Relaxed structures from a DFT study of the gas-phase reaction HfCp2Cl2 + Si(O)(OSiH3)2 → Hf(OSiCl(OSiH3)2)Cp2Cl; second reactant: a molecular model of a silanone, surface modeled: silica

They can include metastable forms and fragments. Learned potentials proposed many of the starting structures.

A free molecule (10 C, 2 Cl, 16 H, 1 Hf, 3 O and 3 Si atoms, singlet), relaxed in ωB97X-D3(BJ):
35
pbc="F F F"
Hf -0.956 0.151 0.036
C -1.513 2.104 1.536
H -1.572 1.919 2.607
C -0.345 2.459 0.821
H 0.649 2.595 1.246
C -0.688 2.572 -0.552
H 0.002 2.811 -1.361
C -2.062 2.266 -0.686
H -2.631 2.27 -1.615
C -2.574 1.964 0.61
H -3.603 1.699 0.852
C -2.056 -0.631 -2.053
H -2.07 0.034 -2.917
C -1.067 -1.607 -1.77
H -0.157 -1.774 -2.344
C -1.413 -2.248 -0.563
H -0.826 -3.006 -0.047
C -2.647 -1.698 -0.11
H -3.17 -1.978 0.803
C -3.051 -0.713 -1.036
H -3.958 -0.113 -0.978
Cl -0.531 -0.807 2.217
O 0.92 0.065 -0.626
Si 2.418 0.446 -0.222
Cl 3.005 2.088 -1.292
O 2.576 0.833 1.34
Si 2.934 0.036 2.739
H 2.724 -1.423 2.578
H 2.073 0.574 3.817
H 4.358 0.29 3.076
O 3.405 -0.797 -0.579
Si 3.033 -2.262 -1.233
H 2.032 -2.969 -0.394
H 4.282 -3.056 -1.298
H 2.479 -2.095 -2.602

The reactants' complex (10 C, 2 Cl, 16 H, 1 Hf, 3 O and 3 Si atoms, singlet), relaxed in ωB97X-D3(BJ):
35
pbc="F F F"
Hf 0.342 -0.771 -0.934
C -0.709 -0.959 -3.181
H -1.496 -1.695 -3.336
C -0.895 0.38 -2.777
H -1.848 0.853 -2.545
C 0.386 1.002 -2.708
H 0.584 2.028 -2.398
C 1.354 0.048 -3.081
H 2.431 0.206 -3.104
C 0.689 -1.18 -3.339
H 1.164 -2.109 -3.654
C 0.364 -2.315 1.01
H 0.909 -1.999 1.899
C 0.859 -3.041 -0.107
H 1.878 -3.407 -0.231
C -0.193 -3.171 -1.047
H -0.137 -3.689 -2.003
C -1.34 -2.515 -0.512
H -2.32 -2.446 -0.986
C -0.994 -2.01 0.768
H -1.612 -1.44 1.46
Cl -0.759 1.139 0.278
Cl 2.581 -0.31 -0.239
O -0.403 -0.206 3.073
Si -0.068 1.178 2.528
O 1.44 1.688 2.268
Si 2.319 2.817 1.471
H 3.738 2.394 1.465
H 2.195 4.128 2.159
H 1.834 2.967 0.074
O -0.969 2.479 2.915
Si -2.487 2.474 3.565
H -3.393 1.624 2.749
H -2.466 1.985 4.964
H -2.977 3.875 3.536
